Relaxed point defects in ZnIn4P4S (R3m)

Each is one defect in a periodic cell, named by the atoms that it adds and removes. Nearby atoms may have rearranged, and its site needn't be the most stable one. Unless it was free, the lattice is the bulk crystal's, which may come from another functional.

One In vacancy (In27P28S7Zn7), relaxed in r2SCAN+rVV10:
69
Lattice="10.2818 -3.5617 0 -8.2254 -7.1234 0 -18.5072 -15.4341 -16.6753" pbc="T T T"
Zn -14.922 -22.861 -16.619
P -20.576 -18.956 -14.487
P -12.309 -19.022 -14.489
P -14.39 -22.563 -14.408
P -16.432 -18.989 -14.376
P -8.212 -18.98 -14.36
P -14.383 -15.454 -14.406
P -10.278 -15.406 -14.378
In -14.37 -20.172 -13.56
In -18.529 -20.146 -13.554
In -12.32 -16.651 -13.561
In -14.368 -13.075 -13.579
In -10.276 -20.177 -13.523
In -16.439 -16.617 -13.502
In -8.234 -16.606 -13.481
P -10.3 -20.191 -10.956
P -12.361 -16.63 -10.984
P -14.409 -13.068 -10.992
P -10.312 -13.061 -10.982
P -6.166 -13.079 -10.992
P -16.457 -16.638 -10.934
P -8.244 -16.625 -10.922
In -14.394 -17.841 -10.079
In -10.32 -17.815 -10.083
In -16.457 -14.258 -10.079
In -12.361 -14.255 -10.081
In -4.127 -14.267 -10.074
In -8.241 -14.229 -10.097
In -10.302 -10.701 -10.085
P -12.378 -14.253 -7.519
P -4.144 -14.278 -7.529
P -8.265 -14.238 -7.537
P -10.347 -10.785 -7.506
P -6.171 -10.731 -7.524
P -2.175 -10.68 -7.501
P -8.262 -7.156 -7.478
In -0.111 -11.934 -6.928
In -6.218 -15.433 -6.648
In -8.231 -11.871 -6.609
In -6.179 -8.367 -6.636
In -2.084 -8.294 -6.614
In -12.426 -11.91 -6.503
In -4.171 -11.948 -6.502
P -8.248 -11.849 -4.062
P 2.003 -8.373 -4.101
P -6.203 -8.337 -4.089
P -2.086 -8.317 -4.068
P -3.887 -12.084 -4.001
P -4.145 -4.433 -4.008
P -0.445 -12.108 -3.409
In -6.078 -5.887 -3.383
In 2.114 -5.928 -3.356
In -4.131 -9.659 -3.341
In -2.18 -5.874 -3.331
In -0.031 -9.59 -3.198
In -8.325 -9.429 -3.218
S 6.955 -5.482 -1.44
S -3.984 -9.478 -0.805
S -6.17 -5.98 -0.818
S -2.044 -5.856 -0.79
S 2.026 -5.898 -0.797
S 0.155 -9.31 -0.705
S 0.241 -2.35 -0.719
Zn -4.028 -7.12 -0.051
Zn 6.439 -3.474 -0.143
Zn -1.863 -3.381 -0.143
Zn -8.15 -7.133 -0.007
Zn -0.037 -6.99 -0.03
Zn 2.253 -3.507 -0.012

Mg in place of one In atom (In27MgP28S7Zn7, charge -1), relaxed in r2SCAN+rVV10:
70
Lattice="-8.2254 -7.1234 0 2.0564 -10.6851 0 0 -2.3745 16.6753" pbc="T T T"
P -6.174 -17.805 2.283
P -4.109 -14.251 2.295
P -6.171 -10.673 2.293
P -2.062 -10.685 2.288
P -4.116 -7.123 2.281
P -0.012 -7.126 2.294
P -2.058 -3.561 2.289
In -6.168 -15.434 3.144
In -4.114 -11.877 3.145
In 0.002 -11.873 3.144
In -6.168 -8.305 3.148
In -2.059 -8.317 3.15
In -4.105 -4.755 3.148
In 0.007 -4.753 3.143
P -6.173 -15.434 5.709
P -4.117 -11.87 5.711
P -0.004 -11.871 5.708
P -6.174 -8.304 5.712
P -2.061 -8.311 5.713
P -4.113 -4.749 5.713
P -0.004 -4.745 5.709
In -4.111 -16.62 6.586
In -6.168 -13.063 6.579
In -2.054 -13.062 6.579
In -4.113 -9.499 6.581
In 0.003 -9.5 6.583
In -2.051 -5.939 6.582
In 0.003 -2.375 6.579
P -4.122 -16.614 9.139
P -6.17 -13.065 9.134
P -2.066 -13.061 9.136
P -4.115 -9.496 9.138
P 0.002 -9.494 9.136
P -2.055 -5.939 9.139
P 0 -2.365 9.136
In -6.166 -17.81 10.045
In -4.11 -14.248 10.047
In -6.168 -10.694 10.003
In -2.047 -10.687 10.005
In -4.116 -7.119 10.007
In 0.006 -7.127 10.041
In -2.052 -3.563 9.999
P -6.169 -17.745 12.578
P -4.169 -14.273 12.582
P 0.002 -14.242 12.558
P -6.169 -10.693 12.561
P -2.055 -10.674 12.564
P 0.047 -7.159 12.578
P -4.128 -7.117 12.566
In -2.081 -15.408 13.37
In -4.094 -11.907 13.368
In 0.04 -11.858 13.368
In -6.206 -8.312 13.37
In -2.037 -8.281 13.37
In -0.003 -4.79 13.368
Mg -6.167 -15.436 13.515
S -6.173 -15.432 15.93
S -2.064 -15.43 15.898
S -4.115 -11.871 15.897
S -0.006 -11.867 15.898
S -6.178 -8.308 15.898
S -2.062 -8.303 15.9
S -0.004 -4.75 15.897
Zn -6.159 -13.086 16.649
Zn -2.053 -13.059 16.646
Zn -4.116 -9.497 16.639
Zn -2.062 -5.93 16.648
Zn -0.006 -2.375 16.64
Zn -4.154 -16.61 16.653
Zn 0.017 -9.474 16.652

Mg in place of one In atom (In27MgP28S7Zn7, charge +1), relaxed in r2SCAN+rVV10:
70
Lattice="-8.2254 -7.1234 0 2.0564 -10.6851 0 0 -2.3745 16.6753" pbc="T T T"
P -6.174 -17.782 2.269
P -4.138 -14.263 2.266
P -6.179 -10.692 2.273
P -2.069 -10.682 2.276
P 0.03 -7.154 2.27
P -4.123 -7.122 2.277
P -2.053 -3.548 2.275
In -4.134 -11.886 3.148
In -6.212 -8.291 3.145
In -2.055 -8.274 3.14
In -0.027 -4.775 3.138
In -4.148 -4.717 3.14
Mg -6.185 -15.411 3.181
In -0.002 -11.836 3.15
P -6.154 -15.445 5.685
P -4.114 -11.883 5.698
P 0.007 -11.871 5.699
P -6.159 -8.312 5.697
P -2.042 -8.322 5.695
P -4.105 -4.759 5.695
P 0.012 -4.758 5.692
In -4.128 -16.609 6.59
In -6.171 -13.092 6.588
In -2.056 -13.062 6.573
In -4.108 -9.499 6.574
In 0.028 -9.482 6.59
In -2.051 -5.939 6.574
In 0.004 -2.375 6.571
P -4.1 -16.625 9.137
P -6.164 -13.056 9.135
P -2.054 -13.063 9.123
P -4.105 -9.499 9.123
P 0 -9.502 9.137
P -2.047 -5.937 9.124
P 0.008 -2.372 9.121
In -6.162 -17.808 9.999
In -4.108 -14.249 10
In -6.161 -10.681 9.996
In -2.053 -10.691 10.001
In -4.099 -7.127 9.998
In 0.008 -7.127 9.999
In -2.047 -3.562 9.989
P 0.003 -14.248 12.543
P -6.167 -17.809 12.554
P -4.111 -14.246 12.554
P -6.168 -10.684 12.55
P -2.057 -10.689 12.557
P -4.112 -7.123 12.551
P 0.001 -7.126 12.553
In -6.162 -15.438 13.393
In -2.048 -15.436 13.385
In -4.11 -11.876 13.396
In 0.006 -11.879 13.391
In -6.163 -8.315 13.392
In -2.053 -8.314 13.388
In 0.006 -4.754 13.386
S -6.178 -15.435 15.897
S -2.053 -15.426 15.893
S -4.121 -11.872 15.904
S -0.012 -11.876 15.895
S -6.174 -8.313 15.896
S -2.077 -8.302 15.895
S -0.004 -4.761 15.892
Zn -4.095 -16.623 16.637
Zn -6.165 -13.081 16.627
Zn -2.045 -13.062 16.63
Zn -4.123 -9.499 16.631
Zn -0.027 -9.497 16.644
Zn -2.056 -5.938 16.628
Zn 0.006 -2.398 16.64

Mg in place of one In atom (In27MgP28S7Zn7, atomic moments summing to 0.6 μB), relaxed in r2SCAN+rVV10:
70
Lattice="-8.2254 -7.1234 0 2.0564 -10.6851 0 0 -2.3745 16.6753" pbc="T T T"
Zn -4.104 -14.246 -0.001
Zn -0.019 -7.102 0.003
P -6.166 -17.781 2.293
P -4.137 -14.267 2.296
P -6.171 -10.693 2.291
P -2.063 -10.683 2.293
P 0.037 -7.156 2.298
P -4.119 -7.122 2.295
P -2.047 -3.553 2.293
In -2.045 -8.282 3.147
In -0.011 -4.782 3.146
In -4.135 -4.722 3.146
Mg -6.172 -15.429 3.193
In -4.118 -11.893 3.154
In 0.013 -11.846 3.155
In -6.199 -8.3 3.152
P -6.164 -15.44 5.702
P -4.117 -11.878 5.713
P 0.001 -11.868 5.714
P -6.163 -8.308 5.714
P -2.047 -8.318 5.71
P -4.11 -4.755 5.71
P 0.008 -4.754 5.709
In -4.128 -16.61 6.584
In -6.167 -13.092 6.583
In -2.054 -13.064 6.57
In -4.106 -9.5 6.571
In 0.028 -9.486 6.587
In -2.05 -5.94 6.57
In 0.006 -2.377 6.568
P -4.106 -16.622 9.144
P -6.168 -13.054 9.143
P -2.058 -13.061 9.131
P -4.111 -9.496 9.133
P -0.004 -9.501 9.146
P -2.053 -5.935 9.131
P 0.002 -2.37 9.13
In -6.163 -17.808 9.998
In -4.109 -14.249 10
In -6.164 -10.683 9.996
In -2.055 -10.692 10
In -4.101 -7.126 9.997
In 0.007 -7.127 9.996
In -2.049 -3.562 9.988
P -6.169 -17.809 12.56
P -4.112 -14.246 12.562
P 0.003 -14.247 12.55
P -6.168 -10.683 12.558
P -2.059 -10.687 12.561
P -4.112 -7.123 12.557
P 0 -7.126 12.557
In -6.162 -15.438 13.404
In -2.046 -15.436 13.397
In -4.109 -11.876 13.406
In 0.006 -11.879 13.402
In -6.163 -8.313 13.402
In -2.051 -8.315 13.399
In 0.007 -4.755 13.395
S -6.174 -15.43 15.907
S -2.05 -15.425 15.903
S -4.115 -11.869 15.913
S -0.006 -11.873 15.904
S -6.175 -8.309 15.906
S -2.072 -8.303 15.905
S -0.004 -4.758 15.901
Zn -6.169 -13.064 16.653
Zn -2.041 -13.061 16.654
Zn -4.122 -9.498 16.657
Zn -2.056 -5.934 16.653
Zn -0.004 -2.381 16.67

One S vacancy (In28P28S6Zn7), relaxed in r2SCAN+rVV10:
69
Lattice="10.2818 -3.5617 0 -8.2254 -7.1234 0 -18.5072 -15.4341 -16.6753" pbc="T T T"
Zn -14.809 -22.795 -16.663
Zn -20.151 -19.24 -16.66
Zn -12.336 -18.503 -16.656
P -14.382 -22.553 -14.429
P -20.578 -18.988 -14.427
P -16.466 -18.992 -14.397
P -12.338 -19.001 -14.424
P -8.21 -18.986 -14.397
P -14.388 -15.449 -14.393
P -10.282 -15.433 -14.397
In -14.41 -20.173 -13.558
In -10.264 -20.17 -13.559
In -18.521 -20.184 -13.516
In -16.447 -16.623 -13.511
In -12.327 -16.624 -13.504
In -8.222 -16.61 -13.517
In -14.396 -13.081 -13.546
P -10.287 -20.184 -10.998
P -16.442 -16.63 -10.954
P -12.336 -16.614 -10.951
P -8.225 -16.625 -10.967
P -14.404 -13.057 -10.982
P -10.286 -13.05 -10.966
P -6.159 -13.065 -10.996
In -14.383 -17.825 -10.085
In -10.282 -17.819 -10.094
In -16.455 -14.254 -10.085
In -12.345 -14.229 -10.087
In -8.221 -14.242 -10.117
In -4.108 -14.247 -10.099
In -10.29 -10.673 -10.093
P -8.224 -14.245 -7.562
P -12.343 -14.207 -7.526
P -4.104 -14.245 -7.541
P -10.291 -10.677 -7.536
P -6.133 -10.708 -7.524
P -2.058 -10.697 -7.537
P -8.257 -7.145 -7.523
In -6.165 -15.44 -6.701
In -8.224 -11.866 -6.7
In -6.169 -8.314 -6.709
In -2.064 -8.311 -6.707
In -4.08 -11.896 -6.587
In -0.033 -11.889 -6.585
In -12.337 -11.835 -6.588
P -8.228 -11.869 -4.139
P -6.17 -8.314 -4.146
P -2.061 -8.314 -4.144
P 2.06 -8.313 -4.14
P -3.948 -11.979 -4.023
P -0.174 -11.963 -4.021
P -4.106 -4.556 -4.024
In -4.12 -9.566 -3.38
In -8.28 -9.458 -3.378
In 0.007 -9.55 -3.37
In -6.108 -5.913 -3.381
In -2.107 -5.919 -3.371
In 2.097 -5.904 -3.37
In 6.167 -5.94 -2.396
S -4.126 -9.409 -0.827
S 0.031 -9.449 -0.817
S -6.237 -5.992 -0.827
S -2.032 -5.987 -0.818
S 2.001 -5.933 -0.817
S 0.08 -2.407 -0.825
Zn -4.155 -7.074 -0.023
Zn 0 -7.123 -0.039
Zn 2.118 -3.549 -0.026
Zn -0.018 -0.062 -0.025
